Relaxed surfaces of Zr3Sn (Pm-3m)

Miller indices refer to the conventional cell with roughly a = 4.4 Å. A slab's termination, or an adsorbate's site, needn't be the most stable one. Unless it was free, the lattice is the bulk crystal's, which may come from another functional.

A (111) slab (6 Sn and 18 Zr atoms), relaxed in r2SCAN:
24
Lattice="6.3184 0 0 3.1592 5.4719 0 0 0 27.8975" pbc="T T F"
Sn 0 0 7.327
Zr 4.776 2.758 7.622
Zr 7.861 2.758 7.622
Zr 6.318 5.429 7.622
Zr 1.589 0.917 10.068
Zr 4.73 0.917 10.068
Zr 3.159 3.638 10.068
Sn 6.318 3.648 10.109
Sn 3.159 1.824 12.657
Zr 6.318 1.814 12.662
Zr 4.73 4.565 12.662
Zr 7.907 4.565 12.662
Sn 0 0 15.241
Zr 3.159 0.01 15.236
Zr 1.589 2.731 15.236
Zr 4.73 2.731 15.236
Zr 1.571 0.907 17.83
Zr 4.748 0.907 17.83
Sn 6.318 3.648 17.788
Zr 3.159 3.658 17.83
Zr 6.318 1.867 20.276
Zr 4.776 4.538 20.276
Zr 7.861 4.538 20.276
Sn 3.159 1.824 20.57

A (100) slab (3 Sn and 9 Zr atoms), relaxed in r2SCAN with the first 4 atoms held:
12
Lattice="4.4678 0 0 0 4.4678 0 0 0 26.1695" pbc="T T F"
Sn 0 0 11.968
Zr 2.234 2.234 11.968
Zr 2.234 0 14.202
Zr 0 2.234 14.202
Sn 0 0 7.499
Zr 2.234 2.234 7.53
Zr 2.234 0 9.747
Zr 0 2.234 9.747
Sn 0 0 16.419
Zr 2.234 2.234 16.424
Zr 2.234 0 18.54
Zr 0 2.234 18.54

A (211) slab (14 Sn and 42 Zr atoms), relaxed in r2SCAN:
56
Lattice="6.3184 0 0 0 15.477 0 0 0 27.7678" pbc="T T F"
Zr 1.62 0.125 7.837
Zr 4.698 0.125 7.837
Sn 0 2.679 8.286
Sn 0 10.5 8.427
Zr 3.159 2.51 8.553
Zr 3.159 10.267 8.552
Zr 1.518 5.149 9.375
Zr 4.8 5.149 9.375
Zr 1.609 12.966 9.426
Zr 4.709 12.966 9.426
Sn 3.159 7.721 10.078
Zr 0 7.815 10.063
Zr 0 0.044 10.343
Sn 3.159 0.016 10.393
Zr 1.577 2.627 11.16
Zr 4.741 2.627 11.16
Zr 1.603 10.31 11.151
Zr 4.715 10.31 11.151
Sn 0 5.204 12.005
Zr 3.159 5.188 11.992
Sn 0 12.893 12.108
Zr 3.159 12.87 12.153
Zr 1.57 7.762 12.871
Zr 4.749 7.762 12.871
Zr 1.572 15.469 13.071
Zr 4.746 15.469 13.071
Zr 0 2.579 13.884
Sn 3.159 2.579 13.884
Zr 0 10.318 13.884
Sn 3.159 10.318 13.884
Zr 1.572 5.167 14.697
Zr 4.746 5.167 14.697
Zr 1.57 12.874 14.897
Zr 4.749 12.874 14.897
Zr 3.159 7.766 15.615
Sn 0 7.743 15.66
Sn 0 15.432 15.763
Zr 3.159 15.448 15.776
Zr 1.577 2.532 16.608
Zr 4.741 2.532 16.608
Zr 1.603 10.326 16.617
Zr 4.715 10.326 16.617
Zr 0 5.115 17.425
Sn 3.159 5.143 17.375
Zr 0 12.821 17.705
Sn 3.159 12.915 17.69
Zr 1.609 7.669 18.342
Zr 4.709 7.669 18.342
Zr 1.518 0.01 18.393
Zr 4.8 0.01 18.393
Zr 3.159 2.649 19.214
Zr 3.159 10.369 19.216
Sn 0 10.136 19.341
Sn 0 2.48 19.482
Zr 1.62 5.034 19.931
Zr 4.698 5.034 19.931

A (221) slab (14 Sn and 42 Zr atoms), relaxed in r2SCAN:
56
Lattice="6.3184 0 0 0 18.9553 0 0 0 25.4249" pbc="T T F"
Zr 1.642 1.499 7.685
Zr 4.676 1.499 7.685
Sn 3.159 17.806 8.11
Sn 0 8.376 8.273
Zr 3.159 8.439 8.442
Zr 0 17.882 8.403
Zr 1.595 5.911 9.07
Zr 4.724 5.911 9.07
Zr 1.551 15.29 9.127
Zr 4.767 15.29 9.127
Sn 0 12.614 9.577
Sn 3.159 3.213 9.67
Zr 0 3.121 9.802
Zr 3.159 12.549 9.766
Zr 1.581 0.533 10.489
Zr 4.737 0.533 10.489
Zr 1.588 10.011 10.473
Zr 4.731 10.011 10.473
Zr 3.159 16.848 11.219
Zr 0 7.388 11.296
Sn 3.159 7.392 11.262
Sn 0 16.849 11.256
Zr 1.58 14.183 11.925
Zr 4.738 14.183 11.925
Zr 1.584 4.719 11.951
Zr 4.734 4.719 11.951
Sn 0 2.106 12.712
Zr 3.159 2.106 12.712
Zr 0 11.584 12.712
Sn 3.159 11.584 12.712
Zr 1.58 8.985 13.5
Zr 4.738 8.985 13.5
Zr 1.584 18.449 13.474
Zr 4.734 18.449 13.474
Zr 0 15.779 14.129
Sn 0 6.319 14.169
Zr 3.159 6.32 14.206
Sn 3.159 15.776 14.163
Zr 1.581 3.68 14.936
Zr 4.737 3.68 14.936
Zr 1.588 13.157 14.952
Zr 4.731 13.157 14.952
Zr 0 1.091 15.623
Zr 3.159 10.619 15.659
Sn 3.159 0.999 15.755
Sn 0 10.554 15.848
Zr 1.551 7.878 16.298
Zr 4.767 7.878 16.298
Zr 1.595 17.256 16.355
Zr 4.724 17.256 16.355
Zr 0 5.285 17.022
Zr 3.159 14.729 16.983
Sn 0 14.791 17.151
Sn 3.159 5.361 17.315
Zr 1.642 2.713 17.74
Zr 4.676 2.713 17.74
